Relaxed structures from a DFT study of interstitial C in Si (Fd-3m)

They can include metastable forms and reference structures, such as a clean host or a free molecule. Learned potentials proposed many of the starting structures, and made any amorphous part.

A periodic cell (CSi256, charge +1, net moment 1 μB), relaxed in HSE06:
257
Lattice="-10.8781 10.8781 10.8781 10.8781 -10.8781 10.8781 10.8781 10.8781 -10.8781" pbc="T T T"
Si 12.23 9.521 -6.816
Si 8.137 8.154 -5.463
Si 13.592 8.154 -5.469
Si 10.867 10.882 -5.464
Si 5.435 5.435 -5.435
Si 5.44 10.88 -5.437
Si 5.446 16.288 -5.388
Si 9.519 4.08 -4.08
Si 6.797 6.799 -4.082
Si 12.23 6.791 -4.117
Si 4.079 9.518 -4.081
Si 9.488 9.525 -4.122
Si 6.802 12.242 -4.078
Si 4.083 4.098 -4.046
Si 4.075 14.939 -4.046
Si 13.581 5.393 -2.79
Si 10.831 8.142 -2.79
Si 5.439 2.733 -2.689
Si 16.317 2.728 -2.721
Si 8.156 5.438 -2.722
Si 2.713 5.453 -2.701
Si 5.439 8.159 -2.721
Si 2.719 10.877 -2.721
Si 8.167 10.878 -2.721
Si 5.445 13.584 -2.701
Si 2.72 16.303 -2.689
Si 14.975 6.732 -1.476
Si 12.17 9.536 -1.477
Si 12.24 4.078 -1.368
Si 4.08 6.809 -1.352
Si 9.517 6.801 -1.368
Si 6.801 9.519 -1.365
Si 4.078 12.227 -1.352
Si 4.076 1.366 -1.342
Si 9.531 1.364 -1.344
Si 1.348 4.091 -1.348
Si 6.803 4.092 -1.344
Si 1.356 14.945 -1.344
Si 4.082 17.671 -1.342
Si 1.353 20.4 -1.342
Si 13.461 8.023 -0.242
Si 5.441 0.002 0.007
Si 10.89 0.001 0.007
Si 16.311 0.004 0.001
Si 2.71 2.73 0.007
Si 8.165 2.726 0.005
Si 13.6 2.722 -0.005
Si 10.884 5.445 -0.007
Si 5.44 5.451 0.007
Si 2.715 8.165 0.001
Si 8.161 8.161 -0.005
Si 5.443 10.872 0.001
Si 2.718 13.585 0.007
Si 2.717 19.035 0.007
Si 4.079 -1.36 1.361
Si 20.386 -1.357 1.359
Si 1.337 1.383 1.362
Si 6.803 1.365 1.359
Si 12.248 1.364 1.362
Si 17.668 1.368 1.358
Si 4.076 4.089 1.359
Si 9.526 4.087 1.359
Si 14.954 4.084 1.358
Si 1.351 6.808 1.358
Si 6.803 6.809 1.362
Si 12.241 6.802 1.373
Si 4.079 9.518 1.357
Si 9.523 9.515 1.358
Si 1.355 12.228 1.362
Si 6.807 12.229 1.358
Si 4.082 14.947 1.359
Si 1.354 17.672 1.359
Si 2.709 0.01 2.709
Si 8.167 0.002 2.711
Si 13.608 0.003 2.717
Si 19.026 0.005 2.714
Si 5.441 2.728 2.711
Si 10.888 2.727 2.716
Si 16.314 2.728 2.722
Si -0.036 2.756 2.712
Si 2.714 5.45 2.714
Si 8.166 5.449 2.716
Si 13.609 5.443 2.727
Si -0.008 8.162 2.722
Si 5.442 8.169 2.717
Si 10.882 8.17 2.727
Si -2.724 10.866 2.727
Si 2.716 10.868 2.717
Si 8.166 10.875 2.722
Si -0.008 13.588 2.716
Si 5.444 13.587 2.714
Si 2.717 16.309 2.711
Si -0.009 19.035 2.711
Si 14.955 -4.084 4.083
Si 6.806 -1.363 4.062
Si 12.252 -1.363 4.067
Si 17.662 -1.357 4.067
Si -1.373 1.371 4.067
Si 4.076 1.367 4.062
Si 9.528 1.363 4.067
Si 14.96 1.364 4.083
Si 1.348 4.092 4.067
Si 6.802 4.089 4.067
Si 12.239 4.086 4.085
Si -1.374 6.809 4.081
Si 4.076 6.813 4.067
Si 9.525 6.8 4.085
Si 1.355 9.516 4.083
Si 6.803 9.521 4.083
Si -1.367 12.236 4.085
Si 4.082 12.224 4.067
Si 1.356 14.948 4.067
Si -4.081 14.951 4.085
Si -1.37 17.673 4.067
Si 4.082 17.669 4.062
Si 14.92 6.75 4.182
Si 12.189 9.481 4.181
Si -4.03 9.555 4.182
Si 8.17 -2.724 5.414
Si 13.596 -2.722 5.442
Si 5.444 0.005 5.409
Si 10.899 0.004 5.415
Si -2.722 2.728 5.435
Si 2.715 2.731 5.414
Si 8.168 2.73 5.417
Si 13.601 2.723 5.443
Si -0.009 5.441 5.435
Si 10.881 5.442 5.449
Si 5.443 5.46 5.415
Si 2.717 8.157 5.442
Si 8.162 8.162 5.443
Si -0.004 10.874 5.443
Si 5.441 10.88 5.442
Si -2.723 13.594 5.449
Si 2.715 13.577 5.415
Si -0.01 16.307 5.417
Si 5.443 16.306 5.414
Si 13.576 8.137 5.517
Si -2.691 8.151 5.49
Si -5.417 10.9 5.517
Si 10.849 10.885 5.49
Si 9.518 -6.799 6.8
Si 6.811 -4.092 6.763
Si 12.234 -4.083 6.8
Si 4.079 -1.36 6.753
Si 9.547 -1.367 6.757
Si 1.347 1.372 6.763
Si 6.806 1.368 6.761
Si 12.24 1.36 6.796
Si -1.36 4.079 6.8
Si 4.072 4.109 6.757
Si 9.517 4.078 6.798
Si -4.075 6.795 6.826
Si 1.355 6.795 6.8
Si 6.799 6.801 6.796
Si -6.799 9.518 6.835
Si -1.341 9.522 6.832
Si 4.079 9.518 6.797
Si 9.5 9.514 6.832
Si 1.359 12.236 6.796
Si 6.803 12.241 6.8
Si 4.086 14.928 6.757
Si 12.218 6.78 6.854
Si -4.06 12.257 6.854
Si 5.443 -2.724 8.096
Si 2.715 0.004 8.096
Si 8.205 0.017 8.089
Si 5.456 2.766 8.088
Si 10.87 -8.151 8.173
Si 8.154 -5.435 8.154
Si 10.87 -2.719 8.157
Si 0.004 2.715 8.154
Si 10.88 2.72 8.156
Si -2.712 5.431 8.173
Si 2.72 5.431 8.157
Si 8.159 5.441 8.156
Si -5.436 8.155 8.182
Si 0.014 8.153 8.177
Si 5.438 8.159 8.157
Si 10.864 8.159 8.189
Si -8.163 10.882 8.182
Si -2.706 10.878 8.189
Si 2.72 10.878 8.157
Si 8.145 10.884 8.177
Si -0.001 13.596 8.156
Si 6.865 -1.377 9.402
Si 4.062 1.427 9.401
Si 9.507 -9.507 9.53
Si 6.788 -6.777 9.523
Si 9.496 -4.069 9.523
Si 12.235 -1.361 9.513
Si -1.338 1.349 9.523
Si 9.52 1.357 9.511
Si -4.068 4.068 9.53
Si 1.37 4.057 9.523
Si 6.796 4.081 9.51
Si -1.349 6.787 9.53
Si 4.078 6.796 9.513
Si 9.505 6.795 9.534
Si -4.073 9.515 9.536
Si 1.37 9.519 9.526
Si 6.788 9.518 9.526
Si 4.08 12.241 9.513
Si 5.573 0.135 10.637
Si 10.867 -10.869 10.885
Si 8.143 -8.14 10.882
Si 5.417 -5.41 10.883
Si 10.859 -5.424 10.882
Si 8.129 -2.697 10.883
Si 0.029 -0.022 10.882
Si 10.875 -0.003 10.873
Si -2.701 2.704 10.882
Si 2.742 2.691 10.882
Si 8.152 2.713 10.871
Si -5.43 5.428 10.885
Si 0.015 5.42 10.882
Si 5.436 5.436 10.873
Si 10.871 5.432 10.883
Si -2.709 8.149 10.885
Si 2.725 8.155 10.879
Si 8.146 8.158 10.885
Si 4.077 -1.36 11.514
Si 9.463 -6.743 12.243
Si 9.513 -1.357 12.236
Si -1.304 4.023 12.243
Si 4.082 4.074 12.236
Si 9.51 4.071 12.238
Si -4.057 6.776 12.24
Si 1.368 6.791 12.236
Si 6.789 6.795 12.24
Si -1.35 9.516 12.238
Si 4.079 9.518 12.235
Si 6.659 -3.94 12.261
Si 1.5 1.219 12.26
Si 6.795 1.356 12.251
C 4.08 -1.36 13.278
Si 8.076 -5.357 13.593
Si 0.083 2.636 13.593
Si 5.427 2.716 13.605
Si -2.683 5.403 13.59
Si 2.722 5.431 13.6
Si 8.149 5.431 13.594
Si -5.429 8.148 13.587
Si 0.011 8.153 13.592
Si 5.428 8.156 13.595
Si 5.331 -2.611 13.834
Si 2.829 -0.11 13.834
Si -4.068 4.066 14.945
Si -1.347 6.787 14.945
Si 6.788 -6.784 14.959
Si -1.345 1.349 14.959
Si 1.37 4.065 14.959
Si 4.116 1.409 15.06
Si -2.711 2.717 16.313
Si 0.002 5.43 16.313
Si 2.712 2.748 16.368
Si 1.355 1.364 17.704

A periodic cell (CSi256), relaxed in HSE06:
257
Lattice="-10.8781 10.8781 10.8781 10.8781 -10.8781 10.8781 10.8781 10.8781 -10.8781" pbc="T T T"
Si 10.865 8.162 -8.155
Si 9.478 6.821 -6.803
Si 12.23 9.515 -6.793
Si 9.499 12.219 -6.798
Si 6.794 14.95 -6.794
Si 6.908 9.626 -6.545
Si 10.85 5.454 -5.446
Si 13.592 8.159 -5.433
Si 10.875 10.876 -5.431
Si 8.155 13.595 -5.431
Si 5.439 16.312 -5.433
Si 5.452 5.375 -5.316
Si 8.224 8.145 -5.315
Si 5.425 10.942 -5.316
Si 9.512 4.085 -4.074
Si 12.227 6.799 -4.078
Si 4.079 14.947 -4.078
Si 4.066 4.032 -4.007
Si 6.805 6.793 -4.012
Si 4.072 9.525 -4.013
Si 9.566 9.532 -4.006
Si 6.811 12.286 -4.007
Si 5.443 2.688 -2.674
Si 10.877 2.72 -2.722
Si 2.71 5.431 -2.683
Si 8.171 5.427 -2.68
Si 13.593 5.436 -2.723
Si 5.439 8.159 -2.673
Si 10.91 8.154 -2.674
Si 2.706 10.891 -2.68
Si 8.167 10.887 -2.682
Si 5.434 13.629 -2.674
Si 9.528 1.357 -1.355
Si 12.241 4.07 -1.355
Si 17.672 4.071 -1.364
Si 14.956 6.795 -1.362
Si 4.075 17.676 -1.362
Si 4.074 1.337 -1.334
Si 1.349 4.069 -1.338
Si 6.803 4.066 -1.332
Si 4.073 6.794 -1.329
Si 9.531 6.794 -1.332
Si 1.346 9.523 -1.332
Si 6.804 9.524 -1.329
Si 4.074 12.251 -1.332
Si 2.713 2.708 0.014
Si 8.17 2.705 0.013
Si 13.61 2.701 -0.008
Si 19.029 2.704 0
Si -0.012 5.433 0.014
Si 5.441 5.431 0.018
Si 10.892 5.427 0.013
Si 16.314 5.431 -0.004
Si 2.711 8.161 0.018
Si 8.166 8.157 0.018
Si -0.015 10.89 0.013
Si 5.436 10.886 0.018
Si 2.707 13.612 0.013
Si 2.711 19.034 -0.004
Si 1.347 1.347 1.363
Si 6.804 1.347 1.367
Si 12.331 1.266 1.362
Si 17.659 1.341 1.353
Si 9.557 4.04 1.369
Si 4.076 4.07 1.369
Si 14.961 4.065 1.357
Si 1.349 6.796 1.369
Si 6.809 6.788 1.371
Si 12.25 6.793 1.367
Si 4.068 9.53 1.371
Si 9.528 9.522 1.369
Si 6.801 12.248 1.369
Si 1.32 12.278 1.369
Si 4.072 14.97 1.367
Si 1.345 17.682 1.357
Si 5.438 -2.719 2.719
Si 10.891 -2.723 2.723
Si 13.754 -0.157 2.681
Si 2.712 -0.011 2.718
Si 8.17 -0.012 2.72
Si 19.009 -0.028 2.719
Si -0.016 2.705 2.722
Si 5.441 2.709 2.721
Si 10.941 2.656 2.708
Si 16.32 2.706 2.723
Si 2.712 5.432 2.722
Si 8.183 5.415 2.717
Si 13.609 5.427 2.72
Si -0.012 8.162 2.721
Si 5.438 8.159 2.719
Si 10.889 8.156 2.721
Si 2.694 10.903 2.717
Si 8.165 10.885 2.722
Si 5.436 13.609 2.721
Si -0.064 13.662 2.708
Si 2.707 16.329 2.72
Si 16.317 -2.72 3.367
Si 4.073 -4.07 4.076
Si 9.525 -4.075 4.085
Si 6.804 -1.369 4.076
Si 12.277 -1.381 4.075
Si 4.076 1.347 4.072
Si 9.541 1.342 4.073
Si 14.979 1.319 4.075
Si 1.348 4.068 4.073
Si 6.807 4.068 4.073
Si 12.256 4.056 4.073
Si -1.374 6.796 4.072
Si 4.076 6.796 4.073
Si 9.529 6.79 4.073
Si 1.348 9.528 4.073
Si 6.801 9.521 4.073
Si 4.069 12.249 4.073
Si -1.379 12.262 4.073
Si 1.336 14.976 4.073
Si 14.847 -4.188 4.333
Si 5.438 -5.423 5.427
Si 10.88 -5.436 5.447
Si 8.163 -2.72 5.445
Si 5.438 -0.015 5.427
Si 10.905 -0.014 5.432
Si 2.714 2.708 5.425
Si 8.173 2.705 5.424
Si 13.612 2.692 5.432
Si -0.012 5.434 5.425
Si 5.443 5.434 5.424
Si 10.892 5.424 5.424
Si -2.736 8.159 5.427
Si 2.713 8.163 5.424
Si 8.164 8.154 5.424
Si -5.44 10.883 5.445
Si -0.015 10.893 5.424
Si 5.434 10.884 5.424
Si -2.735 13.626 5.432
Si 2.704 13.612 5.424
Si 13.532 -2.705 5.563
Si 9.518 -6.799 6.801
Si 6.799 -4.079 6.801
Si 4.078 -1.36 6.801
Si 9.528 -1.36 6.8
Si 6.804 1.34 6.773
Si 1.359 1.36 6.801
Si 12.243 1.354 6.804
Si -1.36 4.079 6.8
Si 4.077 4.067 6.77
Si 9.526 4.071 6.782
Si -4.081 6.798 6.801
Si 1.347 6.797 6.77
Si 6.8 6.798 6.781
Si 12.257 6.793 6.773
Si -6.799 9.519 6.801
Si -1.381 9.525 6.773
Si 4.077 9.52 6.781
Si 9.53 9.521 6.77
Si -4.08 12.249 6.8
Si 1.351 12.246 6.782
Si 6.8 12.25 6.77
Si 4.073 14.978 6.773
Si 12.189 -4.092 6.872
Si 5.437 2.695 8.115
Si 2.708 5.428 8.112
Si 8.164 5.433 8.129
Si -0.026 8.157 8.114
Si 5.438 8.159 8.136
Si 10.903 8.16 8.114
Si 2.713 10.884 8.128
Si 8.169 10.889 8.112
Si 5.44 13.623 8.114
Si 10.876 -8.16 8.162
Si 8.156 -5.441 8.163
Si 5.438 -2.719 8.161
Si 10.845 -2.715 8.204
Si 2.721 0.003 8.163
Si 8.162 0.004 8.156
Si 0.001 2.721 8.162
Si 10.878 2.719 8.156
Si -2.718 5.441 8.163
Si 13.594 5.435 8.155
Si -5.44 8.159 8.16
Si -8.162 10.876 8.163
Si -2.717 10.883 8.155
Si 9.494 -4.084 9.545
Si 1.382 -1.355 9.545
Si 6.799 -1.356 9.516
Si -1.35 1.37 9.54
Si 4.083 1.369 9.514
Si 9.514 1.37 9.523
Si 6.8 4.044 9.454
Si -4.075 4.102 9.545
Si 1.366 4.086 9.509
Si 12.228 4.083 9.523
Si -1.352 6.803 9.514
Si 4.058 6.779 9.462
Si 9.554 6.797 9.453
Si -4.076 9.52 9.516
Si 1.323 9.521 9.453
Si 6.819 9.539 9.462
Si 12.229 9.514 9.514
Si 9.511 12.231 9.509
Si 4.076 12.274 9.453
Si 5.427 5.386 10.781
Si 2.665 8.147 10.78
Si 8.212 8.171 10.78
Si 5.45 10.932 10.78
Si 2.735 -2.722 10.892
Si 8.142 -2.717 10.892
Si 0.011 0.006 10.892
Si 5.441 0.008 10.874
Si -2.714 2.731 10.892
Si 2.726 2.735 10.878
Si 8.145 2.738 10.87
Si 0.015 5.446 10.878
Si -5.443 5.455 10.892
Si 10.859 5.452 10.87
Si -2.712 8.161 10.874
Si -5.437 10.862 10.891
Si 0.018 10.865 10.87
Si 10.862 10.872 10.878
Si 6.664 6.935 11.994
Si 4.213 9.383 11.993
Si 9.505 -6.811 12.241
Si 6.787 -4.084 12.24
Si 4.09 -1.355 12.24
Si 9.505 -1.353 12.245
Si 1.372 1.372 12.241
Si 6.794 1.375 12.235
Si -1.348 4.092 12.241
Si 4.096 4.098 12.231
Si 9.424 4.174 12.24
Si -4.075 6.81 12.24
Si 1.377 6.817 12.231
Si -6.804 9.508 12.24
Si -1.346 9.514 12.235
Si 9.5 9.501 12.231
C 5.439 8.16 12.516
Si 8.147 -5.446 13.596
Si 5.438 -2.719 13.598
Si 2.73 0.008 13.596
Si 8.146 0.012 13.598
Si 0.014 2.735 13.6
Si 5.435 2.733 13.601
Si -2.713 5.45 13.596
Si 2.746 5.467 13.597
Si 8.001 5.597 13.559
Si 4.088 -4.085 14.954
Si 1.372 -1.357 14.95
Si 6.789 -1.354 14.954
Si -1.349 1.371 14.951
Si 4.083 1.367 14.963
Si -4.077 4.093 14.95
Si 1.378 4.098 14.958
Si 6.777 4.12 14.953
Si 2.734 -2.719 16.305
Si 0.011 0.005 16.303
Si -2.715 2.732 16.303
Si 2.722 2.722 16.325
Si 1.359 1.36 17.679

A periodic cell (CSi256, charge -1, net moment 1 μB), relaxed in HSE06:
257
Lattice="-10.8781 10.8781 10.8781 10.8781 -10.8781 10.8781 10.8781 10.8781 -10.8781" pbc="T T T"
Si 10.858 8.161 -8.158
Si 9.471 6.819 -6.807
Si 12.224 9.513 -6.795
Si 9.491 12.214 -6.797
Si 6.793 14.944 -6.794
Si 6.896 9.618 -6.545
Si 10.846 5.457 -5.449
Si 13.588 8.16 -5.434
Si 10.869 10.873 -5.428
Si 8.152 13.593 -5.425
Si 5.439 16.309 -5.434
Si 5.444 5.378 -5.33
Si 8.219 8.153 -5.33
Si 5.453 10.946 -5.313
Si 9.51 4.087 -4.075
Si 12.223 6.801 -4.078
Si 4.072 4.036 -4.006
Si 6.803 6.794 -4.027
Si 4.077 9.52 -4.034
Si 9.561 9.525 -4.006
Si 6.807 12.296 -3.989
Si 5.439 2.688 -2.671
Si 10.876 2.722 -2.723
Si 2.709 5.429 -2.682
Si 8.165 5.432 -2.687
Si 13.59 5.437 -2.724
Si 5.437 8.16 -2.683
Si 10.909 8.158 -2.671
Si 2.715 10.882 -2.691
Si 8.168 10.889 -2.682
Si 5.435 13.639 -2.663
Si 9.529 1.355 -1.355
Si 12.242 4.068 -1.355
Si 17.671 4.069 -1.364
Si 14.956 6.795 -1.362
Si 4.075 17.676 -1.364
Si 4.074 1.335 -1.331
Si 1.35 4.068 -1.337
Si 6.804 4.068 -1.335
Si 4.075 6.795 -1.334
Si 9.529 6.793 -1.335
Si 1.348 9.525 -1.335
Si 6.802 9.522 -1.334
Si 4.073 12.249 -1.335
Si 2.71 2.705 0.017
Si 8.171 2.707 0.011
Si 13.604 2.696 -0.005
Si 19.025 2.699 0.002
Si -0.014 5.431 0.015
Si 5.44 5.432 0.016
Si 10.89 5.427 0.011
Si 16.312 5.429 -0.003
Si 2.711 8.16 0.015
Si 8.165 8.158 0.016
Si 5.437 10.886 0.015
Si 2.706 13.611 0.011
Si 2.709 19.033 -0.005
Si 1.343 1.345 1.365
Si 6.806 1.347 1.366
Si 12.344 1.253 1.375
Si 17.656 1.333 1.351
Si 9.558 4.039 1.37
Si 4.076 4.069 1.368
Si 14.961 4.059 1.356
Si 1.349 6.796 1.368
Si 6.809 6.788 1.369
Si 12.251 6.791 1.366
Si 4.067 9.53 1.369
Si 9.528 9.522 1.368
Si 6.801 12.248 1.368
Si 1.318 12.279 1.369
Si 4.071 14.971 1.366
Si 1.341 17.682 1.355
Si 5.438 -2.717 2.722
Si 10.897 -2.721 2.722
Si 13.796 -0.199 2.677
Si 2.708 -0.013 2.718
Si 8.174 -0.012 2.719
Si 18.998 -0.036 2.729
Si -0.02 2.702 2.727
Si 5.441 2.708 2.72
Si 10.944 2.653 2.702
Si 16.318 2.7 2.722
Si 2.712 5.432 2.721
Si 8.182 5.415 2.715
Si 13.609 5.423 2.719
Si -0.013 8.161 2.72
Si 5.438 8.159 2.718
Si 10.889 8.156 2.72
Si 2.694 10.903 2.715
Si 8.165 10.886 2.721
Si 5.436 13.61 2.72
Si -0.065 13.663 2.706
Si 2.704 16.33 2.719
Si 16.118 -2.52 3.398
Si 4.071 -4.068 4.075
Si 9.531 -4.074 4.084
Si 6.806 -1.367 4.076
Si 12.298 -1.394 4.074
Si 4.075 1.345 4.07
Si 9.547 1.339 4.072
Si 14.991 1.299 4.074
Si 12.258 4.05 4.072
Si 1.346 4.067 4.073
Si 6.809 4.067 4.072
Si -1.375 6.796 4.071
Si 4.076 6.796 4.073
Si 9.53 6.788 4.072
Si 1.347 9.528 4.072
Si 6.801 9.521 4.073
Si 4.069 12.25 4.072
Si -1.38 12.264 4.073
Si 1.333 14.977 4.073
Si 14.858 -4.176 4.332
Si 5.438 -5.421 5.425
Si 8.166 -2.72 5.444
Si 5.439 -0.015 5.427
Si 10.917 -0.023 5.422
Si 2.713 2.706 5.424
Si 8.176 2.702 5.422
Si 13.62 2.68 5.422
Si -0.013 5.435 5.425
Si 5.444 5.432 5.423
Si 10.895 5.421 5.422
Si -2.738 8.159 5.425
Si 2.713 8.164 5.424
Si 8.165 8.153 5.423
Si -5.441 10.887 5.444
Si -0.017 10.894 5.422
Si 5.434 10.884 5.424
Si -2.738 13.629 5.429
Si 2.703 13.614 5.422
Si 10.882 -5.433 5.453
Si 13.528 -2.734 5.566
Si 9.518 -6.798 6.8
Si 6.8 -4.078 6.8
Si 4.077 -1.36 6.8
Si 9.533 -1.36 6.797
Si 6.805 1.341 6.773
Si 12.247 1.35 6.799
Si 1.356 1.358 6.799
Si -1.361 4.079 6.8
Si 4.076 4.065 6.768
Si 9.527 4.07 6.781
Si 14.957 4.064 6.797
Si -4.081 6.797 6.8
Si 1.346 6.798 6.77
Si 6.8 6.798 6.781
Si 12.256 6.792 6.773
Si -6.799 9.52 6.8
Si -1.384 9.525 6.77
Si 4.077 9.52 6.781
Si 9.532 9.521 6.768
Si 1.35 12.247 6.78
Si -4.082 12.252 6.801
Si 6.799 12.251 6.77
Si 4.072 14.981 6.77
Si 12.179 -4.088 6.889
Si 5.439 2.696 8.115
Si 2.71 5.427 8.111
Si 8.165 5.432 8.128
Si -0.028 8.161 8.112
Si 5.438 8.159 8.136
Si 10.901 8.158 8.115
Si 2.711 10.886 8.127
Si 8.17 10.888 8.111
Si 5.436 13.625 8.112
Si 10.876 -8.16 8.162
Si 8.154 -5.442 8.164
Si 5.438 -2.719 8.159
Si 10.836 -2.716 8.215
Si 2.721 0.004 8.164
Si 8.165 0.002 8.152
Si 0.001 2.721 8.162
Si 10.881 2.716 8.151
Si -2.717 5.443 8.164
Si 13.595 5.432 8.152
Si -5.44 8.159 8.159
Si -8.163 10.876 8.164
Si -2.718 10.885 8.154
Si 1.319 9.523 9.45
Si 1.384 -1.355 9.548
Si 6.8 -1.356 9.515
Si -1.349 1.369 9.541
Si 4.082 1.371 9.514
Si 9.515 1.37 9.52
Si 6.798 4.049 9.456
Si 1.367 4.087 9.509
Si 12.227 4.083 9.52
Si -1.35 6.804 9.514
Si 4.058 6.775 9.46
Si 9.549 6.799 9.456
Si -4.076 9.52 9.516
Si 6.822 9.539 9.46
Si 12.226 9.515 9.514
Si 9.51 12.23 9.509
Si 4.074 12.278 9.45
Si 9.487 -4.084 9.552
Si -4.076 4.11 9.552
Si 5.434 5.399 10.784
Si 2.665 8.148 10.765
Si 8.198 8.163 10.784
Si 5.449 10.932 10.766
Si 2.737 -2.722 10.893
Si 8.136 -2.717 10.897
Si 0.014 0.009 10.895
Si 5.442 0.01 10.873
Si 10.865 0.013 10.889
Si -2.712 2.733 10.893
Si 2.729 2.741 10.881
Si 8.147 2.74 10.867
Si 0.02 5.45 10.88
Si -5.442 5.461 10.897
Si 10.857 5.45 10.867
Si -2.71 8.164 10.875
Si -5.437 10.86 10.893
Si 0.023 10.871 10.873
Si 10.856 10.868 10.881
Si 6.654 6.943 12.025
Si 4.228 9.369 11.971
Si 9.503 -6.814 12.241
Si 6.783 -4.086 12.243
Si 4.091 -1.353 12.24
Si 9.504 -1.352 12.244
Si 1.374 1.376 12.243
Si 6.793 1.378 12.233
Si -1.345 4.094 12.241
Si 4.098 4.109 12.23
Si 9.422 4.176 12.241
Si -4.073 6.814 12.243
Si 1.386 6.819 12.229
Si -6.806 9.506 12.24
Si -1.341 9.514 12.234
Si 9.488 9.499 12.23
C 5.437 8.16 12.536
Si 7.997 5.6 13.549
Si 8.145 -5.449 13.597
Si 5.436 -2.719 13.6
Si 2.732 0.011 13.597
Si 8.145 0.015 13.597
Si 0.017 2.74 13.605
Si 5.436 2.739 13.598
Si -2.71 5.452 13.597
Si 2.755 5.477 13.607
Si 1.374 -1.356 14.949
Si -4.077 4.094 14.949
Si 6.778 4.126 14.949
Si 4.086 -4.087 14.955
Si 6.787 -1.352 14.953
Si -1.348 1.373 14.951
Si 4.084 1.373 14.962
Si 1.383 4.106 14.959
Si 2.734 -2.72 16.305
Si 0.013 0.006 16.302
Si -2.716 2.732 16.304
Si 2.724 2.728 16.328
Si 1.361 1.363 17.677
